Relaxed surfaces of SbOF (P21/c)

Miller indices refer to the conventional cell with roughly a = 7.3 Å, b = 4.8 Å, c = 5.5 Å, beta = 104.5°. A slab's termination, or an adsorbate's site, needn't be the most stable one. Unless it was free, the lattice is the bulk crystal's, which may come from another functional.

A (100) slab (8 F, 8 O and 8 Sb atoms), relaxed in r2SCAN+rVV10:
24
Lattice="4.7716 0 0 0 5.5983 0 0 0 26.8248" pbc="T T F"
F 1.71 2.77 7.183
F 0.676 5.569 7.183
Sb 0.2 2.25 8.387
Sb 2.185 5.049 8.387
O 1.504 1.098 9.354
O 0.882 3.897 9.354
O 3.897 2.473 10.482
O 3.26 5.272 10.482
Sb 2.568 1.319 11.437
Sb 4.589 4.118 11.437
F 4.083 0.837 12.671
F 3.075 3.637 12.671
F 1.697 0.33 14.154
F 0.689 3.129 14.154
Sb 2.204 2.648 15.388
Sb 0.182 5.447 15.388
O 0.874 1.494 16.343
O 1.512 4.293 16.343
O 3.89 0.07 17.471
O 3.268 2.869 17.471
Sb 4.571 1.717 18.438
Sb 2.586 4.516 18.438
F 3.062 1.197 19.642
F 4.095 3.996 19.642
